Relaxed structures from a DFT study of interstitial H in amorphous InGaZnO4 (cooled at 3 K/ps)

They can include metastable forms and reference structures, such as a clean host or a free molecule. Learned potentials proposed many of the starting structures, and made any amorphous part.

A periodic cell (24 Ga, 1 H, 24 In, 96 O and 24 Zn atoms, charge -1), relaxed in r2SCAN:
169
Lattice="12.8984 0 0 0 12.8984 0 0 0 12.8984" pbc="T T T"
O 1.518 2.922 0.267
Zn 3.374 6.614 0.285
O 9.671 11.872 0.267
Ga 7.847 12.176 0.33
O 11.357 1.374 0.437
O 4.683 2.232 0.398
O 7.738 4.242 0.373
Zn 8.014 6.334 0.387
O 12.745 7.099 0.392
O 11.6 4.036 0.603
O 5.801 12.215 0.627
Ga 10.992 7.614 0.812
O 9.781 6.302 0.93
O 7.838 1.013 1.052
Zn 5.857 4.752 1.196
O 7.549 10.507 1.273
O 6.392 6.766 1.358
O 4.884 9.387 1.384
Ga 0.943 12.198 1.396
In 12.796 2.431 1.556
O 3.955 5.055 1.576
Zn 10.593 0.002 1.68
In 3.153 3.094 1.686
O 12.118 11.638 1.729
O 2.648 7.622 1.759
In 5.813 1.111 1.853
In 8.426 2.822 1.87
O 0.992 5.14 1.905
O 10.748 9.002 2.001
Zn 9.056 9.794 2.046
Zn 10.792 5.013 2.112
Zn 3.062 9.473 2.129
Ga 5.911 10.648 2.132
O 2.389 11.31 2.061
O 0.953 0.851 2.437
In 0.679 7.25 2.439
O 6.478 3.127 2.623
O 4.014 1.497 2.927
O 11.599 6.61 2.982
Zn 3.389 6.289 3.085
Zn 3.37 12.535 3.131
O 10.146 1.245 3.183
O 9.508 3.969 3.157
O 5.319 12.05 3.167
O 12.201 3.472 3.258
In 6.628 7.465 3.273
O 0.496 9.177 3.265
In 11.663 10.386 3.349
O 8.668 8.188 3.469
O 9.584 11.178 3.518
O 2.143 3.251 3.556
Ga 0.838 4.524 3.705
O 7.147 0.935 3.915
O 6.33 9.532 3.881
Ga 10.411 7.576 3.979
Zn 8.905 0.052 4.2
O 1.687 6.21 4.168
O 4.766 6.933 4.234
O 3.288 9.588 4.157
Zn 0.729 0.36 4.265
Ga 11.037 2.481 4.267
O 7.103 5.733 4.361
Ga 6.37 2.612 4.496
O 4.905 3.758 4.84
Ga 6.044 12.535 4.842
In 3.389 2.248 4.9
In 8.501 9.802 4.892
In 1.436 9.967 4.949
O 12.737 11.534 4.87
O 2.576 0.107 4.974
In 8.777 4.779 5.015
O 10.703 9.127 5.036
Ga 4.854 9.626 5.063
Ga 5.422 5.491 5.183
O 12.357 1.434 5.317
O 10.172 6.336 5.37
O 7.595 11.625 5.464
O 0.312 4.521 5.64
O 5.285 1.222 5.669
O 10.405 3.461 5.713
O 7.544 3.202 5.813
O 4.878 11.381 5.777
O 9.585 0.509 6.136
Ga 1.401 6.103 6.081
Zn 11.455 5.113 6.321
O 0.283 8.825 6.27
In 11.525 12.58 6.3
Zn 0.55 2.711 6.449
H 0.447 7.828 6.362
Ga 3.323 12.103 6.456
O 7.976 8.665 6.572
Zn 9.152 2.296 6.682
O 2.452 2.635 6.705
O 3.127 5.745 6.682
O 5.081 8.821 6.69
O 2.158 10.73 6.843
Zn 9.085 7.162 6.939
Ga 11.457 9.301 6.881
O 5.746 5.736 6.963
O 10.388 10.882 7.157
In 8.32 12.113 7.346
O 8.632 5.365 7.357
Ga 5.332 1.253 7.567
In 4.333 7.141 7.731
In 6.868 4.202 7.769
O 10.68 7.918 7.792
Ga 6.615 9.056 7.755
O 3.869 0.176 7.907
In 3.34 4.038 7.986
O 6.962 0.664 8.136
O 5.169 2.998 8.119
O 12.512 2.637 8.161
O 12.24 12.636 8.218
O 8.632 2.899 8.404
O 11.416 5.199 8.355
Ga 1.505 9.908 8.392
O 12.568 9.802 8.545
O 7.197 10.642 8.502
O 1.51 4.764 8.794
O 2.65 8.351 8.921
O 5.91 7.908 9.004
Ga 12.652 1.17 9.242
Ga 12.753 4.147 9.161
Ga 11.4 6.96 9.159
In 9.356 4.741 9.296
In 11.091 11.165 9.263
O 9.172 12.488 9.327
O 4.007 5.705 9.449
Zn 2.96 12.809 9.583
In 8.143 1.428 9.809
In 1.958 6.512 9.81
O 2.307 10.939 9.773
O 7.252 4.949 9.881
O 1.389 0.955 10.008
O 0.011 7.182 10.13
Ga 8.061 11.081 10.062
O 9.921 6.549 10.182
O 9.45 9.979 10.418
O 11.397 1.313 10.574
In 5.952 6.555 10.583
O 3.406 2.8 10.741
In 3.407 9.245 10.833
O 4.349 0.154 10.994
O 6.573 2.19 11
O 9.081 3.232 10.976
O 12.482 4.087 10.96
Zn 9.176 8.091 11.058
Zn 3.768 4.595 11.214
O 11.976 11.272 11.163
O 5.196 10.081 11.366
Zn 1.077 11.135 11.355
O 7.28 12.092 11.368
Ga 4.808 1.887 11.493
Ga 7.204 3.877 11.503
Zn 1.819 1.866 11.599
Zn 12.887 8.326 11.722
In 10.927 2.929 11.849
O 2.215 5.716 11.791
O 4.38 7.542 11.766
O 7.426 7.611 11.821
Ga 5.411 11.802 11.77
O 5.56 4.865 11.932
O 1.598 9.338 11.894
Zn 12.033 0.128 11.999
O 10.875 8.593 12.116
Zn 10.518 10.463 12.247
O 1.077 12.72 12.527
In 0.455 5.04 12.756
Zn 5.828 8.489 12.848

A periodic cell (24 Ga, 1 H, 24 In, 96 O and 24 Zn atoms, charge -1), relaxed in HSE06:
169
Lattice="12.8984 0 0 0 12.8984 0 0 0 12.8984" pbc="T T T"
O 1.527 2.932 0.272
Zn 3.314 6.671 0.256
O 11.376 1.359 0.415
O 4.702 2.283 0.385
O 7.684 4.278 0.353
Zn 8.011 6.391 0.387
O 12.72 7.095 0.417
O 9.601 11.731 0.444
Ga 7.771 12.193 0.357
O 11.611 4.018 0.579
O 5.791 12.318 0.577
O 9.787 6.294 0.871
Ga 10.974 7.635 0.875
O 7.868 1.031 1.077
Zn 5.801 4.853 1.074
O 7.467 10.516 1.297
O 6.394 6.817 1.357
O 4.825 9.445 1.358
Ga 0.905 12.155 1.441
In 12.802 2.43 1.542
O 3.928 5.07 1.54
Zn 10.636 0.03 1.69
In 3.171 3.102 1.668
In 5.804 1.127 1.843
In 8.348 2.888 1.83
O 2.61 7.622 1.765
O 12.087 11.591 1.783
O 0.963 5.134 1.905
Zn 9.192 10.159 1.887
Zn 10.779 5.007 2.072
O 10.656 8.993 2.08
Zn 3.039 9.465 2.16
Ga 5.903 10.557 2.244
O 2.321 11.284 2.176
O 0.895 0.834 2.437
In 0.66 7.224 2.465
O 6.455 3.071 2.657
O 4.001 1.48 2.893
O 11.552 6.629 2.935
O 9.488 3.964 3.096
Zn 3.376 6.293 3.076
Zn 3.385 12.524 3.133
O 5.331 12.038 3.163
O 10.237 1.186 3.25
O 12.216 3.445 3.251
In 6.657 7.405 3.3
O 0.471 9.135 3.31
In 11.656 10.345 3.404
O 2.172 3.248 3.526
O 8.625 8.095 3.595
O 9.585 11.179 3.584
Ga 0.852 4.498 3.705
O 6.286 9.487 3.888
O 7.168 0.898 3.96
Ga 10.38 7.567 3.979
Zn 8.928 0.064 4.227
O 1.677 6.187 4.16
O 4.788 6.876 4.212
O 3.269 9.527 4.196
Zn 0.731 0.332 4.269
Ga 11.11 2.433 4.293
O 7.104 5.654 4.353
Ga 6.385 2.572 4.519
Ga 6.053 12.509 4.848
In 3.396 2.235 4.872
O 4.915 3.713 4.861
In 8.495 9.771 4.862
O 12.733 11.517 4.892
O 2.58 0.119 4.976
In 8.803 4.745 4.975
In 1.43 9.956 4.962
O 10.708 9.105 5.052
Ga 4.832 9.613 5.089
Ga 5.428 5.444 5.172
O 12.395 1.409 5.359
O 10.188 6.291 5.356
O 7.575 11.567 5.495
O 0.327 4.484 5.623
O 5.282 1.196 5.668
O 10.414 3.438 5.684
O 7.563 3.193 5.813
O 4.852 11.373 5.763
Ga 1.368 6.119 6.089
O 9.59 0.488 6.174
Zn 11.479 5.099 6.314
O 0.292 8.858 6.314
In 11.529 12.569 6.311
H 0.436 7.864 6.383
Zn 0.594 2.705 6.464
Ga 3.316 12.114 6.457
O 7.995 8.671 6.581
Zn 9.167 2.297 6.682
O 2.497 2.641 6.686
O 3.119 5.772 6.677
O 5.097 8.815 6.702
O 2.152 10.745 6.844
O 5.735 5.709 6.949
Zn 9.097 7.148 6.902
Ga 11.452 9.295 6.89
O 10.411 10.882 7.177
In 8.305 12.104 7.347
O 8.639 5.358 7.358
Ga 5.315 1.259 7.562
In 6.884 4.204 7.749
In 4.351 7.135 7.715
O 10.691 7.898 7.776
Ga 6.638 9.055 7.753
O 3.854 0.182 7.91
In 3.368 4.07 7.932
O 6.945 0.659 8.127
O 5.181 3.01 8.099
O 12.55 2.64 8.168
O 12.25 12.644 8.219
O 8.634 2.903 8.406
O 11.417 5.169 8.373
Ga 1.498 9.914 8.389
O 7.213 10.635 8.515
O 12.567 9.801 8.575
O 1.545 4.739 8.812
O 2.646 8.363 8.919
O 5.926 7.9 8.985
Ga 11.402 6.941 9.137
Ga 12.66 1.175 9.237
Ga 12.778 4.149 9.165
In 11.105 11.175 9.249
In 9.349 4.755 9.289
O 9.156 12.508 9.322
O 4.003 5.744 9.421
Zn 2.949 12.813 9.602
In 8.117 1.438 9.773
In 1.946 6.523 9.764
O 2.293 10.942 9.777
O 7.258 4.967 9.865
O 1.377 0.972 10.052
O 0 7.146 10.122
Ga 8.077 11.091 10.062
O 9.926 6.557 10.166
O 9.472 10.002 10.421
O 11.414 1.32 10.57
In 5.976 6.594 10.576
O 3.459 2.856 10.714
In 3.399 9.245 10.812
O 4.376 0.195 10.96
O 6.596 2.208 10.996
O 9.106 3.27 10.972
O 12.556 4.028 10.97
Zn 9.21 8.096 11.076
O 11.962 11.309 11.143
Zn 3.773 4.664 11.165
O 5.154 10.116 11.357
Zn 1.062 11.068 11.371
O 7.294 12.067 11.381
Ga 4.825 1.912 11.49
Zn 1.826 2.082 11.496
Ga 7.217 3.903 11.471
Zn 12.86 8.274 11.728
In 10.944 2.925 11.83
O 2.192 5.743 11.764
O 4.386 7.563 11.754
O 7.429 7.646 11.807
Ga 5.404 11.83 11.754
O 5.566 4.906 11.881
O 1.592 9.27 11.852
Zn 12.161 0.176 11.967
O 10.868 8.618 12.172
Zn 10.53 10.508 12.194
O 1.081 12.597 12.575
In 0.451 5.057 12.765
Zn 5.805 8.54 12.844

A periodic cell (24 Ga, 1 H, 24 In, 96 O and 24 Zn atoms, charge -1), relaxed in r2SCAN:
169
Lattice="12.8984 0 0 0 12.8984 0 0 0 12.8984" pbc="T T T"
Zn 5.827 8.109 0.221
O 9.742 11.895 0.204
O 11.508 1.287 0.33
O 1.503 2.982 0.279
Ga 7.936 12.233 0.326
O 4.647 2.138 0.43
O 7.818 4.191 0.421
Zn 8.042 6.208 0.392
O 12.585 7.104 0.424
O 5.894 12.223 0.537
O 11.549 4.029 0.551
Ga 10.853 7.656 0.86
O 7.879 1.029 1.093
O 4.851 9.487 1.172
O 9.692 6.356 1.257
Zn 5.935 4.69 1.377
O 3.965 4.829 1.438
O 7.67 10.635 1.41
Ga 0.97 12.148 1.366
In 12.801 2.414 1.523
O 6.473 6.714 1.529
Zn 10.668 0.006 1.6
O 2.608 7.718 1.625
In 3.104 2.926 1.729
In 5.843 1.084 1.846
O 12.146 11.637 1.776
In 8.498 2.788 1.921
O 0.968 5.162 1.869
Ga 5.932 10.643 2.043
O 2.395 11.299 2.126
Zn 10.854 4.99 2.163
O 10.713 8.9 2.216
Zn 3.147 9.501 2.195
O 1.018 0.841 2.371
In 0.665 7.255 2.38
Zn 9.006 9.806 2.374
O 6.537 3.134 2.654
Zn 3.479 6.272 2.703
O 4.059 1.491 2.991
O 10.144 1.252 3.087
O 5.324 12.054 3.095
Zn 3.376 12.551 3.149
O 12.21 3.459 3.237
O 9.566 3.922 3.238
O 11.714 6.488 3.154
O 0.527 9.134 3.281
In 6.728 7.51 3.43
In 11.759 10.39 3.353
O 2.083 3.229 3.59
Ga 0.822 4.556 3.645
O 6.18 9.518 3.706
O 9.765 11.175 3.74
O 8.719 8.334 3.793
O 7.142 0.914 3.897
O 1.792 6.219 3.994
Ga 10.462 7.544 3.97
O 4.742 6.801 4.067
Zn 8.905 0.054 4.174
Zn 0.725 0.332 4.215
Ga 10.998 2.485 4.235
O 3.26 9.454 4.181
Ga 6.36 2.558 4.518
O 7.127 5.765 4.481
O 4.9 3.717 4.794
Ga 6.048 12.493 4.804
In 3.373 2.26 4.939
O 12.808 11.486 4.896
O 2.554 0.175 4.98
Ga 4.859 9.645 4.994
In 1.422 9.746 5.016
In 8.772 4.734 5.054
Ga 5.386 5.446 5.113
O 11.057 8.989 5.117
O 12.357 1.439 5.255
In 8.992 9.93 5.35
O 10.149 6.313 5.4
O 7.577 11.587 5.437
O 0.269 4.782 5.649
O 5.287 1.193 5.682
O 10.424 3.431 5.746
O 4.817 11.379 5.707
O 7.524 3.171 5.837
Ga 1.439 6.274 5.783
O 9.563 0.592 6.038
O 0.681 7.958 6.197
In 11.457 12.526 6.205
Zn 0.524 2.777 6.364
Zn 11.371 5.063 6.389
Ga 3.276 12.106 6.413
O 8.065 8.597 6.649
O 5.193 8.773 6.576
O 2.41 2.849 6.672
O 2.942 5.993 6.718
Ga 11.905 8.693 6.749
O 2.149 10.678 6.747
Zn 9.165 2.307 6.754
O 5.554 5.585 6.944
Zn 9.079 7.061 6.977
O 10.097 10.963 6.97
In 8.232 12.241 7.327
O 8.581 5.282 7.387
Ga 5.234 1.245 7.593
H 1.624 7.958 7.629
In 4.376 7.2 7.658
Ga 6.67 9.105 7.698
In 6.798 4.114 7.784
O 10.781 7.711 7.777
O 3.749 0.181 7.884
In 3.319 4.23 7.993
O 12.529 2.622 8.09
O 5.037 3.001 8.129
O 12.526 9.83 8.062
O 12.174 12.586 8.129
O 6.847 0.69 8.213
O 11.363 5.055 8.443
O 2.15 8.271 8.41
Ga 1.436 10.107 8.362
O 7.114 10.722 8.376
O 8.559 2.811 8.466
O 1.489 4.899 8.823
O 5.953 7.994 9.02
In 10.91 11.082 9.039
Ga 12.645 1.112 9.147
Ga 12.817 4.086 9.144
Ga 11.314 6.793 9.25
In 9.272 4.641 9.339
O 9.122 12.416 9.258
O 3.978 5.971 9.364
Zn 2.861 12.893 9.634
O 1.93 11.202 9.669
O 1.392 1.221 9.948
In 8.081 1.33 9.932
O 7.177 4.898 9.876
In 1.985 6.63 9.915
Ga 7.802 11.039 10.092
O 9.807 6.48 10.223
O 12.819 7.056 10.177
In 4.47 9.449 10.198
O 9.258 9.925 10.348
O 11.397 1.212 10.499
In 5.86 6.468 10.569
O 4.378 0.297 10.899
O 11.907 11.064 10.915
O 6.484 2.282 11.01
O 9.103 3.205 11.019
O 3.426 3.258 10.976
O 12.74 3.834 10.977
Zn 9.005 8.076 11.025
O 6.179 10.443 11.026
Zn 1.655 2.507 11.297
O 7.516 12.563 11.315
Zn 1.12 10.793 11.368
Ga 4.705 2.055 11.487
Ga 7.188 3.885 11.564
Ga 5.63 12.094 11.627
O 4.513 7.786 11.675
Zn 12.623 8.287 11.689
O 1.507 8.947 11.663
In 10.98 2.808 11.807
Zn 12.126 12.859 11.819
O 2.158 5.949 11.906
O 7.395 7.427 11.877
Zn 10.376 10.491 12.024
O 5.65 4.954 12.075
Zn 3.72 4.787 12.235
O 10.678 8.579 12.163
O 1.01 12.359 12.466
Zn 2.771 7.81 12.612
In 0.417 5.084 12.768

A periodic cell (24 Ga, 1 H, 24 In, 96 O and 24 Zn atoms, charge -1), relaxed in HSE06:
169
Lattice="12.8984 0 0 0 12.8984 0 0 0 12.8984" pbc="T T T"
Zn 5.82 8.102 0.223
O 9.738 11.892 0.216
O 11.485 1.315 0.342
O 1.507 2.978 0.299
Ga 7.938 12.239 0.334
O 4.67 2.132 0.444
O 7.808 4.19 0.409
Zn 8.04 6.211 0.393
O 12.58 7.096 0.432
O 11.573 4.035 0.54
O 5.904 12.23 0.542
Ga 10.857 7.667 0.867
O 7.884 1.027 1.121
O 9.699 6.362 1.232
O 4.856 9.492 1.181
Zn 5.93 4.691 1.357
O 3.963 4.82 1.426
O 7.67 10.643 1.42
Ga 0.957 12.149 1.38
In 12.804 2.413 1.519
O 6.483 6.719 1.538
Zn 10.671 0.012 1.607
O 2.592 7.723 1.621
In 3.118 2.921 1.718
O 12.14 11.639 1.809
In 5.848 1.076 1.855
In 8.475 2.802 1.906
O 0.964 5.179 1.873
Zn 10.856 5 2.144
Ga 5.937 10.639 2.05
O 2.381 11.301 2.133
O 10.706 8.909 2.22
Zn 3.146 9.502 2.199
O 0.992 0.839 2.381
In 0.657 7.262 2.383
Zn 9.001 9.819 2.4
O 6.538 3.125 2.657
Zn 3.463 6.271 2.687
O 4.057 1.482 2.978
O 10.162 1.235 3.123
O 11.701 6.507 3.139
O 5.329 12.048 3.101
O 12.222 3.448 3.237
O 9.557 3.924 3.196
Zn 3.381 12.541 3.152
O 0.512 9.128 3.304
In 6.726 7.504 3.435
In 11.752 10.383 3.365
O 2.104 3.24 3.57
Ga 0.832 4.552 3.637
O 6.165 9.5 3.708
O 8.712 8.336 3.8
O 9.765 11.164 3.768
O 7.139 0.903 3.907
O 1.779 6.218 3.993
O 4.75 6.768 4.045
Ga 10.452 7.549 3.971
Zn 8.912 0.057 4.198
Zn 0.719 0.317 4.225
Ga 11.029 2.462 4.241
O 3.256 9.453 4.193
Ga 6.364 2.542 4.52
O 7.137 5.781 4.506
O 4.909 3.7 4.783
Ga 6.05 12.485 4.81
In 3.378 2.254 4.913
O 12.788 11.48 4.91
O 2.556 0.176 4.98
In 8.777 4.718 5.011
Ga 4.855 9.642 5.001
In 1.422 9.745 5.018
Ga 5.397 5.426 5.095
O 11.045 8.981 5.129
O 12.365 1.433 5.273
O 10.135 6.29 5.376
In 9.001 9.931 5.367
O 7.575 11.581 5.452
O 5.285 1.186 5.679
O 10.415 3.426 5.72
O 0.268 4.792 5.65
O 4.809 11.375 5.705
O 7.527 3.182 5.823
Ga 1.431 6.288 5.775
O 9.563 0.587 6.067
O 0.684 7.975 6.188
In 11.452 12.525 6.217
Zn 0.544 2.784 6.372
Zn 11.361 5.054 6.386
Ga 3.274 12.106 6.413
O 2.436 2.871 6.634
O 5.21 8.762 6.573
O 2.918 6.038 6.739
O 8.091 8.6 6.662
O 2.137 10.686 6.743
Zn 9.159 2.318 6.751
Ga 11.912 8.696 6.75
O 5.512 5.547 6.931
Zn 9.092 7.045 6.96
O 10.092 10.97 6.983
In 8.226 12.235 7.334
O 8.58 5.272 7.393
Ga 5.229 1.251 7.584
H 1.62 7.96 7.635
In 4.398 7.198 7.658
O 10.824 7.653 7.745
Ga 6.686 9.094 7.698
In 6.802 4.122 7.776
O 3.748 0.186 7.876
In 3.345 4.253 7.936
O 12.559 2.614 8.095
O 5.045 3.007 8.112
O 12.511 9.842 8.058
O 12.149 12.603 8.136
O 6.836 0.681 8.204
O 2.116 8.275 8.425
Ga 1.424 10.107 8.36
O 7.124 10.71 8.375
O 8.54 2.811 8.47
O 11.37 5.026 8.455
O 1.517 4.859 8.823
O 5.995 7.951 8.994
In 10.899 11.104 9.04
Ga 12.834 4.073 9.149
Ga 12.655 1.111 9.158
Ga 11.33 6.766 9.241
In 9.262 4.644 9.337
O 9.104 12.425 9.26
O 3.983 5.978 9.35
Zn 2.866 12.891 9.634
O 1.9 11.217 9.657
In 8.054 1.327 9.914
O 7.174 4.902 9.87
In 1.991 6.593 9.886
O 1.397 1.22 9.957
Ga 7.791 11.038 10.095
O 9.812 6.483 10.195
O 12.834 7.046 10.161
In 4.458 9.439 10.173
O 9.248 9.933 10.351
O 11.415 1.242 10.508
In 5.868 6.479 10.57
O 4.384 0.298 10.916
O 11.879 11.096 10.904
O 6.494 2.284 11.011
O 3.439 3.248 11.016
O 9.124 3.232 11.012
O 12.758 3.842 10.982
Zn 9.017 8.072 11.022
O 6.161 10.458 11.006
Zn 1.663 2.517 11.3
O 7.516 12.564 11.322
Zn 1.098 10.824 11.36
Ga 4.718 2.05 11.505
Ga 7.19 3.893 11.549
Ga 5.636 12.094 11.637
O 4.518 7.776 11.68
Zn 12.628 8.257 11.689
O 1.472 8.996 11.73
In 10.991 2.829 11.803
Zn 12.099 12.874 11.835
O 2.149 5.959 11.888
O 7.401 7.424 11.869
Zn 10.369 10.492 12.015
O 5.657 4.963 12.06
Zn 3.724 4.801 12.228
O 10.681 8.581 12.168
O 0.977 12.371 12.487
Zn 2.756 7.83 12.596
In 0.431 5.088 12.779

A periodic cell (24 Ga, 24 In, 96 O and 24 Zn atoms), relaxed in r2SCAN:
168
Lattice="12.8984 0 0 0 12.8984 0 0 0 12.8984" pbc="T T T"
Zn 5.769 8.099 0.179
O 9.73 11.922 0.154
O 11.507 1.283 0.329
O 1.494 2.962 0.278
Ga 7.913 12.207 0.312
O 4.652 2.16 0.433
O 7.766 4.195 0.42
Zn 8.003 6.22 0.373
O 12.609 7.113 0.413
O 11.542 4.023 0.549
O 5.858 12.194 0.538
Ga 10.868 7.668 0.848
O 7.85 1.013 1.063
O 4.828 9.486 1.126
O 9.688 6.359 1.164
Zn 5.914 4.671 1.379
O 3.949 4.819 1.441
O 7.666 10.613 1.389
Ga 0.957 12.142 1.355
In 12.79 2.41 1.534
O 6.436 6.721 1.497
Zn 10.657 12.895 1.587
In 3.09 2.912 1.739
O 2.6 7.698 1.662
In 5.827 1.07 1.848
O 12.133 11.623 1.764
In 8.473 2.771 1.912
O 0.968 5.154 1.885
Ga 5.917 10.626 2.019
Zn 10.812 4.998 2.135
O 2.405 11.301 2.071
O 10.698 8.9 2.213
Zn 3.127 9.499 2.179
O 1.007 0.828 2.366
In 0.648 7.242 2.407
Zn 8.987 9.8 2.407
O 6.52 3.105 2.658
Zn 3.46 6.243 2.736
O 4.044 1.468 2.989
O 10.139 1.235 3.085
O 11.675 6.488 3.128
O 5.332 12.037 3.093
Zn 3.378 12.518 3.147
O 12.209 3.456 3.247
O 9.553 3.914 3.213
O 0.529 9.13 3.284
In 6.723 7.492 3.41
In 11.762 10.379 3.356
O 2.084 3.221 3.607
Ga 0.821 4.548 3.67
O 6.169 9.498 3.666
O 8.718 8.324 3.826
O 9.773 11.15 3.769
O 7.157 0.894 3.905
O 1.769 6.218 4.024
Ga 10.47 7.548 4.002
O 4.74 6.792 4.073
Zn 8.919 0.032 4.184
Zn 0.735 0.319 4.214
Ga 10.998 2.471 4.228
O 3.255 9.495 4.159
O 7.129 5.728 4.421
Ga 6.366 2.541 4.527
O 4.907 3.702 4.823
Ga 6.067 12.47 4.801
In 3.379 2.237 4.941
O 12.825 11.468 4.906
O 2.562 0.134 4.979
In 8.778 4.732 5.043
Ga 4.86 9.632 4.965
In 1.426 9.723 5.036
Ga 5.401 5.437 5.111
O 11.076 8.98 5.163
O 12.36 1.424 5.253
O 10.155 6.306 5.419
In 9.011 9.896 5.396
O 7.599 11.559 5.447
O 5.293 1.17 5.679
O 10.419 3.419 5.736
O 0.27 4.775 5.675
O 4.845 11.355 5.712
O 7.533 3.167 5.837
Ga 1.429 6.292 5.827
O 9.578 0.573 6.058
O 0.718 7.983 6.213
In 11.478 12.518 6.205
Zn 0.527 2.767 6.362
Zn 11.369 5.043 6.397
Ga 3.294 12.071 6.407
O 5.172 8.745 6.537
O 2.412 2.781 6.688
O 2.946 5.914 6.704
O 8.049 8.582 6.713
Zn 9.164 2.301 6.754
Ga 11.972 8.692 6.8
O 2.206 10.619 6.789
O 5.62 5.637 6.93
Zn 9.106 7.061 7.001
O 10.139 10.938 7.014
In 8.246 12.237 7.327
O 8.6 5.277 7.395
Ga 5.24 1.227 7.583
In 4.312 7.173 7.62
Ga 6.601 9.098 7.691
In 6.803 4.122 7.772
O 10.793 7.754 7.814
O 3.764 0.142 7.885
In 3.316 4.169 8
O 12.539 2.604 8.1
O 5.056 2.983 8.115
O 12.2 12.558 8.132
O 6.846 0.665 8.219
O 12.672 9.769 8.162
O 7.091 10.714 8.344
Ga 1.609 9.878 8.382
O 8.552 2.805 8.469
O 11.367 5.057 8.456
O 1.485 4.864 8.808
O 2.716 8.364 8.806
In 10.935 11.074 9.04
O 5.715 8.136 9.055
Ga 12.618 1.099 9.15
Ga 12.809 4.074 9.15
In 9.274 4.637 9.346
O 4.02 5.857 9.34
Ga 11.336 6.797 9.261
O 9.101 12.396 9.281
Zn 2.878 12.856 9.62
O 2.454 10.879 9.756
In 8.06 1.32 9.925
O 7.176 4.921 9.871
In 2.03 6.571 9.88
O 1.358 1.076 9.986
Ga 7.731 11.034 10.043
O 12.88 7.101 10.121
O 9.83 6.474 10.241
In 4.121 9.361 10.193
O 9.144 9.914 10.42
O 11.367 1.195 10.494
In 5.804 6.473 10.521
O 5.715 10.522 10.777
O 4.301 0.344 10.933
O 11.936 11.041 10.894
O 6.48 2.272 11.015
O 3.381 3.242 10.962
O 9.087 3.2 11.025
O 12.748 3.795 10.978
Zn 8.997 8.046 11.046
Zn 1.639 2.43 11.3
O 7.406 12.435 11.302
Zn 1.151 10.809 11.351
Ga 4.69 2.082 11.491
Ga 7.163 3.898 11.552
O 4.382 7.822 11.609
Ga 5.512 12.101 11.645
Zn 12.666 8.281 11.669
O 1.564 8.979 11.676
In 10.968 2.799 11.808
O 7.318 7.441 11.836
Zn 12.097 12.85 11.822
O 2.14 5.929 11.894
O 5.61 4.972 12.04
Zn 10.357 10.483 12.015
O 10.71 8.585 12.137
Zn 3.693 4.753 12.239
O 0.993 12.35 12.443
Zn 2.693 7.737 12.67
In 0.416 5.059 12.783
